Relaxed structures: F-43m BeTe(110) on I-42d CuInSe2(110)

2 cells of BeTe(110) on 1 of CuInSe2(110), with [1-1-2] along [1-11]; the film is strained by +2.9% and +2.5% in the plane and −1.0% along its normal. The learned potential PET-MAD placed the film on the substrate, for up to three pairs of terminations. DFT then relaxed up to 6 Å on each side of the interface, with the rest of the substrate held and the rest of the film rigid, and the same atoms of each slab alone.

The interface (20 Be, 11 Cu, 11 In, 22 Se and 20 Te atoms), relaxed in r2SCAN+rVV10:
84
Lattice="7.1032 0 0 -2.3901 6.689 0 0 0 53.76" pbc="T T F"
Se 2.552 0.927 6.647
Se 4.715 4.078 6.814
Cu 2.667 3.074 7.535
In -1.908 6.515 7.518
Cu 3.309 0.126 8.756
Se 1.193 4.343 8.859
In 5.916 3.265 8.96
Se 5.732 0.689 9.091
Se 2.285 0.762 10.859
In 2.359 3.377 10.983
Cu 4.705 6.684 10.966
Se 4.801 4.273 11.117
Se 5.988 0.937 12.907
In 3.552 0 13.031
Cu -1.195 3.345 13.031
Se 1.099 4.08 13.155
Se 4.65 4.08 14.953
In 0 0 15.077
Cu 2.357 3.345 15.077
Se 2.436 0.937 15.2
Se 1.241 4.282 16.999
Cu 3.552 0 17.122
In -1.195 3.345 17.122
Se 5.845 0.735 17.246
Se 2.294 0.735 19.044
Cu 0 0 19.168
In 2.357 3.345 19.168
Se 4.793 4.282 19.292
Se 5.988 0.937 21.09
In 3.552 0 21.214
Cu -1.195 3.345 21.214
Se 1.099 4.08 21.337
Se 4.656 4.083 23.141
In 0.012 0.007 23.245
Cu 2.37 3.324 23.235
Se 2.45 0.927 23.397
Se 1.255 4.305 25.132
In -1.16 3.335 25.283
Cu 3.541 0.021 25.366
Se 5.85 0.739 25.4
Se 2.34 0.727 27.327
In 2.319 3.304 27.283
Cu 0.011 0.121 27.364
Se 4.745 4.355 27.421
Be 3.362 0.262 29.234
Te 5.695 1.043 29.288
Be 5.665 3.488 29.279
Te 0.883 4.432 29.407
Te 2.119 1.059 31.234
Te 4.472 4.41 31.244
Be 6.863 0.228 31.253
Be 2.146 3.538 31.314
Be 3.327 0.223 33.216
Te 5.675 1.06 33.234
Be 5.677 3.552 33.221
Te 0.921 4.41 33.247
Be 6.875 0.214 35.198
Te 2.124 1.061 35.196
Be 2.129 3.559 35.198
Te 4.48 4.406 35.196
Be 3.324 0.214 37.173
Te 5.675 1.061 37.172
Be 5.68 3.559 37.173
Te 0.928 4.406 37.172
Be 6.875 0.214 39.149
Te 2.124 1.061 39.147
Be 2.129 3.559 39.149
Te 4.48 4.406 39.147
Be 3.324 0.214 41.124
Te 5.675 1.061 41.123
Be 5.68 3.559 41.124
Te 0.928 4.406 41.123
Be 6.886 0.209 43.078
Te 2.131 1.056 43.09
Be 2.139 3.554 43.078
Te 4.488 4.401 43.09
Be 3.319 0.221 45.108
Te 5.665 1.069 45.053
Be 5.675 3.565 45.108
Te 0.918 4.414 45.053
Be 2.467 3.325 46.517
Be -2.28 6.669 46.517
Te 2.188 1.019 47.128
Te 4.544 4.363 47.128

The strained slab of F-43m BeTe(110) alone (20 Be and 20 Te atoms), relaxed in r2SCAN+rVV10:
40
Lattice="7.1032 0 0 -2.3901 6.689 0 0 0 32" pbc="T T F"
Te 5.746 1.014 7.031
Te 0.999 4.358 7.031
Be -1.083 3.322 7.642
Be 1.274 6.666 7.643
Be 6.879 0.22 9.053
Te 2.122 1.069 9.106
Be 2.133 3.565 9.053
Te 4.479 4.414 9.105
Be 3.338 0.213 11.081
Te 5.69 1.058 11.068
Be 5.694 3.558 11.081
Te 0.944 4.402 11.068
Be 6.882 0.217 13.039
Te 2.131 1.064 13.037
Be 2.136 3.561 13.039
Te 4.487 4.408 13.037
Be 3.331 0.217 15.014
Te 5.682 1.064 15.013
Be 5.687 3.561 15.014
Te 0.935 4.408 15.013
Be 6.882 0.217 16.989
Te 2.131 1.064 16.988
Be 2.136 3.561 16.989
Te 4.487 4.408 16.988
Be 3.331 0.217 18.965
Te 5.682 1.064 18.963
Be 5.687 3.561 18.965
Te 0.935 4.408 18.963
Be 6.893 0.212 20.919
Te 2.138 1.059 20.931
Be 2.146 3.556 20.919
Te 4.494 4.404 20.931
Be 3.326 0.223 22.948
Te 5.672 1.072 22.894
Be 5.682 3.568 22.948
Te 0.925 4.416 22.894
Be 2.474 3.327 24.358
Be -2.273 6.672 24.358
Te 2.195 1.021 24.969
Te 4.551 4.365 24.969
